Relaxed surfaces of Ru (Fm-3m)

Miller indices refer to the conventional cell with roughly a = 3.8 Å. A slab's termination, or an adsorbate's site, needn't be the most stable one. Unless it was free, the lattice is the bulk crystal's, which may come from another functional.

A (100) slab (Ru4), relaxed in RPBE:
4
Lattice="2.7075 0 0 0 2.7075 0 0 0 20.1635" pbc="T T F"
Ru 0 0 7.31
Ru 1.354 1.354 9.06
Ru 0 0 11.104
Ru 1.354 1.354 12.853

A (100) slab with CO added as an adsorbate (CORu16), relaxed in RPBE with the first 8 atoms held:
18
Lattice="5.415 0 0 0 5.415 0 0 0 20.1635" pbc="T T F"
Ru 0 0 6.06
Ru 2.707 0 6.06
Ru 0 2.707 6.06
Ru 2.707 2.707 6.06
Ru 1.354 1.354 7.81
Ru 4.061 1.354 7.81
Ru 1.354 4.061 7.81
Ru 4.061 4.061 7.81
Ru 2.715 2.714 9.86
Ru 5.409 2.714 9.86
Ru 2.715 5.409 9.859
Ru 5.409 5.408 9.86
Ru 4.062 1.354 11.61
Ru 1.354 4.061 11.61
Ru 4.062 4.062 11.585
Ru 1.354 1.354 11.667
C 1.39 1.34 13.57
O 1.407 1.333 14.735

A (100) slab with CO added as an adsorbate (CORu16), relaxed in RPBE with the first 8 atoms held:
18
Lattice="5.415 0 0 0 5.415 0 0 0 20.1635" pbc="T T F"
Ru 0 0 6.06
Ru 2.707 0 6.06
Ru 0 2.707 6.06
Ru 2.707 2.707 6.06
Ru 1.354 1.354 7.81
Ru 4.061 1.354 7.81
Ru 1.354 4.061 7.81
Ru 4.061 4.061 7.81
Ru 0.011 0 9.847
Ru 2.696 0 9.847
Ru 2.747 2.707 9.859
Ru 5.376 2.707 9.859
Ru 1.354 1.301 11.624
Ru 4.062 1.356 11.601
Ru 1.354 4.114 11.624
Ru 4.062 4.059 11.601
C 1.353 0 13.258
O 1.355 0 14.439
